Relaxed crystal structures

MnAl2CrN4 (I-4), relaxed in r2SCAN:
{"group": "I-4", "cell": {"a": 4.458, "c": 8.819}, "sites": [["Al", "2a", 0, 0, 0], ["Al", "2c", 0, 0.5, 0.25], ["Cr", "2b", 0, 0, 0.5], ["Mn", "2d", 0, 0.5, 0.75], ["N", "8g", 0.2367, 0.266, 0.1187]]}

CoFe3Al8N12 (P3m1), relaxed in r2SCAN:
{"group": "P3m1", "cell": {"a": 3.106, "c": 30.194}, "sites": [["Al", "1a", 0, 0, 0], ["N", "1a", 0, 0, 0.0635], ["Al", "1b", "1/3", "2/3", 0.0833], ["N", "1b", "1/3", "2/3", 0.1463], ["Al", "1a", 0, 0, 0.1657], ["N", "1a", 0, 0, 0.2287], ["Al", "1b", "1/3", "2/3", 0.2482], ["N", "1b", "1/3", "2/3", 0.3111], ["Al", "1a", 0, 0, 0.3306], ["N", "1a", 0, 0, 0.3936], ["Al", "1b", "1/3", "2/3", 0.413], ["N", "1b", "1/3", "2/3", 0.476], ["Al", "1a", 0, 0, 0.4955], ["N", "1a", 0, 0, 0.5584], ["Al", "1b", "1/3", "2/3", 0.5778], ["N", "1b", "1/3", "2/3", 0.6411], ["Fe", "1c", "2/3", "1/3", 0.6643], ["N", "1c", "2/3", "1/3", 0.7284], ["Fe", "1a", 0, 0, 0.7502], ["N", "1a", 0, 0, 0.8136], ["Fe", "1b", "1/3", "2/3", 0.8354], ["N", "1b", "1/3", "2/3", 0.8974], ["Co", "1c", "2/3", "1/3", 0.9165], ["N", "1c", "2/3", "1/3", 0.9813]]}

Ba10Au5Al (Fmm2), relaxed in r2SCAN:
{"group": "Fmm2", "cell": {"a": 17.663, "b": 12.14, "c": 11.613}, "sites": [["Al", "4a", 0, 0, 0.106], ["Au", "4a", 0, 0, 0.889], ["Au", "8c", 0, 0.383, 0.0062], ["Au", "8b", 0.25, 0.25, 0.2553], ["Ba", "8c", 0, 0.253, 0.2592], ["Ba", "8d", 0.144, 0, 0.3248], ["Ba", "8d", 0.1426, 0, 0.6851], ["Ba", "16e", 0.1479, 0.1812, 0.0077]]}

Au2Al7N7 (P3m1), relaxed in r2SCAN:
{"group": "P3m1", "cell": {"a": 3.1, "c": 22.066}, "sites": [["N", "1a", 0, 0, 0], ["Al", "1b", "1/3", "2/3", 0.0229], ["N", "1b", "1/3", "2/3", 0.1099], ["Al", "1a", 0, 0, 0.1359], ["N", "1a", 0, 0, 0.2225], ["Al", "1b", "1/3", "2/3", 0.2485], ["N", "1b", "1/3", "2/3", 0.3351], ["Al", "1a", 0, 0, 0.3612], ["N", "1a", 0, 0, 0.4478], ["Al", "1b", "1/3", "2/3", 0.4739], ["N", "1b", "1/3", "2/3", 0.5605], ["Al", "1a", 0, 0, 0.5866], ["N", "1a", 0, 0, 0.6734], ["Al", "1b", "1/3", "2/3", 0.7015], ["Au", "1c", "2/3", "1/3", 0.8028], ["Au", "1a", 0, 0, 0.9026]]}

Au2Al7N7 (P3m1), relaxed in r2SCAN:
{"group": "P3m1", "cell": {"a": 3.101, "c": 22.331}, "sites": [["N", "1a", 0, 0, 0], ["Al", "1b", "1/3", "2/3", 0.0224], ["N", "1b", "1/3", "2/3", 0.1085], ["Al", "1a", 0, 0, 0.1339], ["N", "1a", 0, 0, 0.2197], ["Al", "1b", "1/3", "2/3", 0.2451], ["N", "1b", "1/3", "2/3", 0.3308], ["Al", "1a", 0, 0, 0.3563], ["N", "1a", 0, 0, 0.442], ["Al", "1b", "1/3", "2/3", 0.4675], ["N", "1b", "1/3", "2/3", 0.5532], ["Al", "1a", 0, 0, 0.5787], ["N", "1a", 0, 0, 0.6646], ["Al", "1b", "1/3", "2/3", 0.691], ["Au", "1b", "1/3", "2/3", 0.8038], ["Au", "1a", 0, 0, 0.9033]]}

AgCd3Ga5AlN6 (P3m1), relaxed in r2SCAN:
{"group": "P3m1", "cell": {"a": 3.162, "c": 25.108}, "sites": [["N", "1a", 0, 0, 0], ["Ga", "1b", "1/3", "2/3", 0.0246], ["N", "1b", "1/3", "2/3", 0.1029], ["Ga", "1a", 0, 0, 0.1283], ["N", "1a", 0, 0, 0.2067], ["Al", "1b", "1/3", "2/3", 0.2291], ["N", "1b", "1/3", "2/3", 0.3047], ["Ga", "1a", 0, 0, 0.3305], ["N", "1a", 0, 0, 0.4086], ["Ga", "1b", "1/3", "2/3", 0.434], ["N", "1b", "1/3", "2/3", 0.5122], ["Ga", "1a", 0, 0, 0.5399], ["Ag", "1c", "2/3", "1/3", 0.6292], ["Cd", "1a", 0, 0, 0.7202], ["Cd", "1c", "2/3", "1/3", 0.8182], ["Cd", "1a", 0, 0, 0.9128]]}

AgCd7Ga27Al5N32 (P3m1), relaxed in r2SCAN:
{"group": "P3m1", "cell": {"a": 3.17, "c": 101.75}, "sites": [["N", "1a", 0, 0, 0], ["Ga", "1b", "1/3", "2/3", 0.0061], ["N", "1b", "1/3", "2/3", 0.0253], ["Ga", "1a", 0, 0, 0.0316], ["N", "1a", 0, 0, 0.0508], ["Ga", "1b", "1/3", "2/3", 0.0572], ["N", "1b", "1/3", "2/3", 0.0764], ["Al", "1a", 0, 0, 0.082], ["N", "1a", 0, 0, 0.1006], ["Ga", "1b", "1/3", "2/3", 0.107], ["N", "1b", "1/3", "2/3", 0.1262], ["Ga", "1a", 0, 0, 0.1325], ["N", "1a", 0, 0, 0.1518], ["Ga", "1b", "1/3", "2/3", 0.1581], ["N", "1b", "1/3", "2/3", 0.1773], ["Ga", "1a", 0, 0, 0.1836], ["N", "1a", 0, 0, 0.2028], ["Ga", "1b", "1/3", "2/3", 0.2091], ["N", "1b", "1/3", "2/3", 0.2284], ["Al", "1a", 0, 0, 0.234], ["N", "1a", 0, 0, 0.2526], ["Ga", "1b", "1/3", "2/3", 0.259], ["N", "1b", "1/3", "2/3", 0.2782], ["Ga", "1a", 0, 0, 0.2845], ["N", "1a", 0, 0, 0.3037], ["Ga", "1b", "1/3", "2/3", 0.31], ["N", "1b", "1/3", "2/3", 0.3292], ["Ga", "1a", 0, 0, 0.3355], ["N", "1a", 0, 0, 0.3547], ["Ga", "1b", "1/3", "2/3", 0.3611], ["N", "1b", "1/3", "2/3", 0.3803], ["Al", "1a", 0, 0, 0.3859], ["N", "1a", 0, 0, 0.4045], ["Ga", "1b", "1/3", "2/3", 0.4109], ["N", "1b", "1/3", "2/3", 0.4302], ["Ga", "1a", 0, 0, 0.4364], ["N", "1a", 0, 0, 0.4557], ["Ga", "1b", "1/3", "2/3", 0.462], ["N", "1b", "1/3", "2/3", 0.4812], ["Ga", "1a", 0, 0, 0.4875], ["N", "1a", 0, 0, 0.5067], ["Ga", "1b", "1/3", "2/3", 0.513], ["N", "1b", "1/3", "2/3", 0.5323], ["Al", "1a", 0, 0, 0.5379], ["N", "1a", 0, 0, 0.5565], ["Ga", "1b", "1/3", "2/3", 0.5629], ["N", "1b", "1/3", "2/3", 0.5821], ["Ga", "1a", 0, 0, 0.5884], ["N", "1a", 0, 0, 0.6076], ["Ga", "1b", "1/3", "2/3", 0.6139], ["N", "1b", "1/3", "2/3", 0.6331], ["Ga", "1a", 0, 0, 0.6394], ["N", "1a", 0, 0, 0.6586], ["Ga", "1b", "1/3", "2/3", 0.665], ["N", "1b", "1/3", "2/3", 0.6842], ["Al", "1a", 0, 0, 0.6898], ["N", "1a", 0, 0, 0.7084], ["Ga", "1b", "1/3", "2/3", 0.7148], ["N", "1b", "1/3", "2/3", 0.7341], ["Ga", "1a", 0, 0, 0.7403], ["N", "1a", 0, 0, 0.7596], ["Ga", "1b", "1/3", "2/3", 0.7659], ["N", "1b", "1/3", "2/3", 0.7851], ["Ga", "1a", 0, 0, 0.792], ["Ag", "1c", "2/3", "1/3", 0.8139], ["Cd", "1a", 0, 0, 0.8364], ["Cd", "1c", "2/3", "1/3", 0.8607], ["Cd", "1a", 0, 0, 0.8846], ["Cd", "1c", "2/3", "1/3", 0.9085], ["Cd", "1a", 0, 0, 0.9323], ["Cd", "1c", "2/3", "1/3", 0.9557], ["Cd", "1a", 0, 0, 0.9785]]}

Au10Ga2Al33N35 (P3m1), relaxed in r2SCAN:
{"group": "P3m1", "cell": {"a": 3.104, "c": 109.532}, "sites": [["N", "1a", 0, 0, 0], ["Ga", "1b", "1/3", "2/3", 0.0056], ["N", "1b", "1/3", "2/3", 0.0237], ["Al", "1a", 0, 0, 0.029], ["N", "1a", 0, 0, 0.0463], ["Al", "1b", "1/3", "2/3", 0.0517], ["N", "1b", "1/3", "2/3", 0.0691], ["Al", "1a", 0, 0, 0.0744], ["N", "1a", 0, 0, 0.0918], ["Al", "1b", "1/3", "2/3", 0.0972], ["N", "1b", "1/3", "2/3", 0.1145], ["Al", "1a", 0, 0, 0.1199], ["N", "1a", 0, 0, 0.1372], ["Al", "1b", "1/3", "2/3", 0.1426], ["N", "1b", "1/3", "2/3", 0.16], ["Al", "1a", 0, 0, 0.1654], ["N", "1a", 0, 0, 0.1827], ["Al", "1b", "1/3", "2/3", 0.1881], ["N", "1b", "1/3", "2/3", 0.2054], ["Al", "1a", 0, 0, 0.2108], ["N", "1a", 0, 0, 0.2282], ["Al", "1b", "1/3", "2/3", 0.2335], ["N", "1b", "1/3", "2/3", 0.2509], ["Al", "1a", 0, 0, 0.2563], ["N", "1a", 0, 0, 0.2736], ["Al", "1b", "1/3", "2/3", 0.279], ["N", "1b", "1/3", "2/3", 0.2964], ["Al", "1a", 0, 0, 0.3017], ["N", "1a", 0, 0, 0.3191], ["Al", "1b", "1/3", "2/3", 0.3245], ["N", "1b", "1/3", "2/3", 0.3418], ["Al", "1a", 0, 0, 0.3472], ["N", "1a", 0, 0, 0.3646], ["Al", "1b", "1/3", "2/3", 0.3699], ["N", "1b", "1/3", "2/3", 0.3873], ["Al", "1a", 0, 0, 0.3927], ["N", "1a", 0, 0, 0.41], ["Al", "1b", "1/3", "2/3", 0.4154], ["N", "1b", "1/3", "2/3", 0.4328], ["Al", "1a", 0, 0, 0.4381], ["N", "1a", 0, 0, 0.4555], ["Al", "1b", "1/3", "2/3", 0.4609], ["N", "1b", "1/3", "2/3", 0.4782], ["Al", "1a", 0, 0, 0.4836], ["N", "1a", 0, 0, 0.5009], ["Al", "1b", "1/3", "2/3", 0.5063], ["N", "1b", "1/3", "2/3", 0.5237], ["Al", "1a", 0, 0, 0.529], ["N", "1a", 0, 0, 0.5464], ["Al", "1b", "1/3", "2/3", 0.5518], ["N", "1b", "1/3", "2/3", 0.5691], ["Al", "1a", 0, 0, 0.5745], ["N", "1a", 0, 0, 0.5919], ["Al", "1b", "1/3", "2/3", 0.5972], ["N", "1b", "1/3", "2/3", 0.6146], ["Al", "1a", 0, 0, 0.62], ["N", "1a", 0, 0, 0.6373], ["Al", "1b", "1/3", "2/3", 0.6427], ["N", "1b", "1/3", "2/3", 0.6601], ["Al", "1a", 0, 0, 0.6654], ["N", "1a", 0, 0, 0.6828], ["Al", "1b", "1/3", "2/3", 0.6882], ["N", "1b", "1/3", "2/3", 0.7055], ["Al", "1a", 0, 0, 0.7109], ["N", "1a", 0, 0, 0.7283], ["Al", "1b", "1/3", "2/3", 0.7336], ["N", "1b", "1/3", "2/3", 0.751], ["Al", "1a", 0, 0, 0.7563], ["N", "1a", 0, 0, 0.7737], ["Ga", "1b", "1/3", "2/3", 0.7803], ["Au", "1c", "2/3", "1/3", 0.8004], ["Au", "1a", 0, 0, 0.8209], ["Au", "1b", "1/3", "2/3", 0.8408], ["Au", "1c", "2/3", "1/3", 0.8606], ["Au", "1a", 0, 0, 0.8805], ["Au", "1b", "1/3", "2/3", 0.9007], ["Au", "1a", 0, 0, 0.9208], ["Au", "1c", "2/3", "1/3", 0.9408], ["Au", "1b", "1/3", "2/3", 0.9606], ["Au", "1a", 0, 0, 0.9805]]}

Au10Ga2Al33N35 (P3m1), relaxed in PBEsol:
{"group": "P3m1", "cell": {"a": 3.107, "c": 109.218}, "sites": [["N", "1a", 0, 0, 0], ["Ga", "1b", "1/3", "2/3", 0.0057], ["N", "1b", "1/3", "2/3", 0.0238], ["Al", "1a", 0, 0, 0.0291], ["N", "1a", 0, 0, 0.0465], ["Al", "1b", "1/3", "2/3", 0.0519], ["N", "1b", "1/3", "2/3", 0.0693], ["Al", "1a", 0, 0, 0.0748], ["N", "1a", 0, 0, 0.0922], ["Al", "1b", "1/3", "2/3", 0.0976], ["N", "1b", "1/3", "2/3", 0.115], ["Al", "1a", 0, 0, 0.1204], ["N", "1a", 0, 0, 0.1379], ["Al", "1b", "1/3", "2/3", 0.1433], ["N", "1b", "1/3", "2/3", 0.1607], ["Al", "1a", 0, 0, 0.1661], ["N", "1a", 0, 0, 0.1835], ["Al", "1b", "1/3", "2/3", 0.1889], ["N", "1b", "1/3", "2/3", 0.2064], ["Al", "1a", 0, 0, 0.2118], ["N", "1a", 0, 0, 0.2292], ["Al", "1b", "1/3", "2/3", 0.2346], ["N", "1b", "1/3", "2/3", 0.2521], ["Al", "1a", 0, 0, 0.2575], ["N", "1a", 0, 0, 0.2749], ["Al", "1b", "1/3", "2/3", 0.2803], ["N", "1b", "1/3", "2/3", 0.2977], ["Al", "1a", 0, 0, 0.3031], ["N", "1a", 0, 0, 0.3206], ["Al", "1b", "1/3", "2/3", 0.326], ["N", "1b", "1/3", "2/3", 0.3434], ["Al", "1a", 0, 0, 0.3488], ["N", "1a", 0, 0, 0.3663], ["Al", "1b", "1/3", "2/3", 0.3717], ["N", "1b", "1/3", "2/3", 0.3891], ["Al", "1a", 0, 0, 0.3945], ["N", "1a", 0, 0, 0.4119], ["Al", "1b", "1/3", "2/3", 0.4173], ["N", "1b", "1/3", "2/3", 0.4348], ["Al", "1a", 0, 0, 0.4402], ["N", "1a", 0, 0, 0.4576], ["Al", "1b", "1/3", "2/3", 0.463], ["N", "1b", "1/3", "2/3", 0.4805], ["Al", "1a", 0, 0, 0.4859], ["N", "1a", 0, 0, 0.5033], ["Al", "1b", "1/3", "2/3", 0.5087], ["N", "1b", "1/3", "2/3", 0.5261], ["Al", "1a", 0, 0, 0.5315], ["N", "1a", 0, 0, 0.549], ["Al", "1b", "1/3", "2/3", 0.5544], ["N", "1b", "1/3", "2/3", 0.5718], ["Al", "1a", 0, 0, 0.5772], ["N", "1a", 0, 0, 0.5947], ["Al", "1b", "1/3", "2/3", 0.6001], ["N", "1b", "1/3", "2/3", 0.6175], ["Al", "1a", 0, 0, 0.6229], ["N", "1a", 0, 0, 0.6403], ["Al", "1b", "1/3", "2/3", 0.6457], ["N", "1b", "1/3", "2/3", 0.6632], ["Al", "1a", 0, 0, 0.6686], ["N", "1a", 0, 0, 0.686], ["Al", "1b", "1/3", "2/3", 0.6914], ["N", "1b", "1/3", "2/3", 0.7088], ["Al", "1a", 0, 0, 0.7143], ["N", "1a", 0, 0, 0.7317], ["Al", "1b", "1/3", "2/3", 0.7371], ["N", "1b", "1/3", "2/3", 0.7545], ["Al", "1a", 0, 0, 0.7599], ["N", "1a", 0, 0, 0.7774], ["Ga", "1b", "1/3", "2/3", 0.784], ["Au", "1c", "2/3", "1/3", 0.8039], ["Au", "1a", 0, 0, 0.8238], ["Au", "1b", "1/3", "2/3", 0.8433], ["Au", "1c", "2/3", "1/3", 0.8628], ["Au", "1a", 0, 0, 0.8824], ["Au", "1b", "1/3", "2/3", 0.9021], ["Au", "1a", 0, 0, 0.9219], ["Au", "1c", "2/3", "1/3", 0.9415], ["Au", "1b", "1/3", "2/3", 0.961], ["Au", "1a", 0, 0, 0.9806]]}

Ag5Au5Ga2Al33N35 (P3m1), relaxed in r2SCAN:
{"group": "P3m1", "cell": {"a": 3.102, "c": 109.743}, "sites": [["N", "1a", 0, 0, 0], ["Ga", "1b", "1/3", "2/3", 0.0057], ["N", "1b", "1/3", "2/3", 0.0237], ["Al", "1a", 0, 0, 0.029], ["N", "1a", 0, 0, 0.0463], ["Al", "1b", "1/3", "2/3", 0.0517], ["N", "1b", "1/3", "2/3", 0.069], ["Al", "1a", 0, 0, 0.0744], ["N", "1a", 0, 0, 0.0917], ["Al", "1b", "1/3", "2/3", 0.0971], ["N", "1b", "1/3", "2/3", 0.1144], ["Al", "1a", 0, 0, 0.1197], ["N", "1a", 0, 0, 0.1371], ["Al", "1b", "1/3", "2/3", 0.1424], ["N", "1b", "1/3", "2/3", 0.1598], ["Al", "1a", 0, 0, 0.1651], ["N", "1a", 0, 0, 0.1825], ["Al", "1b", "1/3", "2/3", 0.1878], ["N", "1b", "1/3", "2/3", 0.2051], ["Al", "1a", 0, 0, 0.2105], ["N", "1a", 0, 0, 0.2278], ["Al", "1b", "1/3", "2/3", 0.2332], ["N", "1b", "1/3", "2/3", 0.2505], ["Al", "1a", 0, 0, 0.2559], ["N", "1a", 0, 0, 0.2732], ["Al", "1b", "1/3", "2/3", 0.2786], ["N", "1b", "1/3", "2/3", 0.2959], ["Al", "1a", 0, 0, 0.3013], ["N", "1a", 0, 0, 0.3186], ["Al", "1b", "1/3", "2/3", 0.324], ["N", "1b", "1/3", "2/3", 0.3413], ["Al", "1a", 0, 0, 0.3467], ["N", "1a", 0, 0, 0.364], ["Al", "1b", "1/3", "2/3", 0.3693], ["N", "1b", "1/3", "2/3", 0.3867], ["Al", "1a", 0, 0, 0.392], ["N", "1a", 0, 0, 0.4094], ["Al", "1b", "1/3", "2/3", 0.4147], ["N", "1b", "1/3", "2/3", 0.4321], ["Al", "1a", 0, 0, 0.4374], ["N", "1a", 0, 0, 0.4547], ["Al", "1b", "1/3", "2/3", 0.4601], ["N", "1b", "1/3", "2/3", 0.4774], ["Al", "1a", 0, 0, 0.4828], ["N", "1a", 0, 0, 0.5001], ["Al", "1b", "1/3", "2/3", 0.5055], ["N", "1b", "1/3", "2/3", 0.5228], ["Al", "1a", 0, 0, 0.5282], ["N", "1a", 0, 0, 0.5455], ["Al", "1b", "1/3", "2/3", 0.5509], ["N", "1b", "1/3", "2/3", 0.5682], ["Al", "1a", 0, 0, 0.5736], ["N", "1a", 0, 0, 0.5909], ["Al", "1b", "1/3", "2/3", 0.5962], ["N", "1b", "1/3", "2/3", 0.6136], ["Al", "1a", 0, 0, 0.6189], ["N", "1a", 0, 0, 0.6363], ["Al", "1b", "1/3", "2/3", 0.6416], ["N", "1b", "1/3", "2/3", 0.659], ["Al", "1a", 0, 0, 0.6643], ["N", "1a", 0, 0, 0.6817], ["Al", "1b", "1/3", "2/3", 0.687], ["N", "1b", "1/3", "2/3", 0.7043], ["Al", "1a", 0, 0, 0.7097], ["N", "1a", 0, 0, 0.727], ["Al", "1b", "1/3", "2/3", 0.7324], ["N", "1b", "1/3", "2/3", 0.7497], ["Al", "1a", 0, 0, 0.7551], ["N", "1a", 0, 0, 0.7724], ["Ga", "1b", "1/3", "2/3", 0.779], ["Au", "1c", "2/3", "1/3", 0.799], ["Ag", "1a", 0, 0, 0.8194], ["Au", "1b", "1/3", "2/3", 0.8395], ["Ag", "1c", "2/3", "1/3", 0.8595], ["Au", "1a", 0, 0, 0.8796], ["Ag", "1b", "1/3", "2/3", 0.8999], ["Au", "1a", 0, 0, 0.9201], ["Ag", "1c", "2/3", "1/3", 0.9402], ["Au", "1b", "1/3", "2/3", 0.9603], ["Ag", "1a", 0, 0, 0.9804]]}
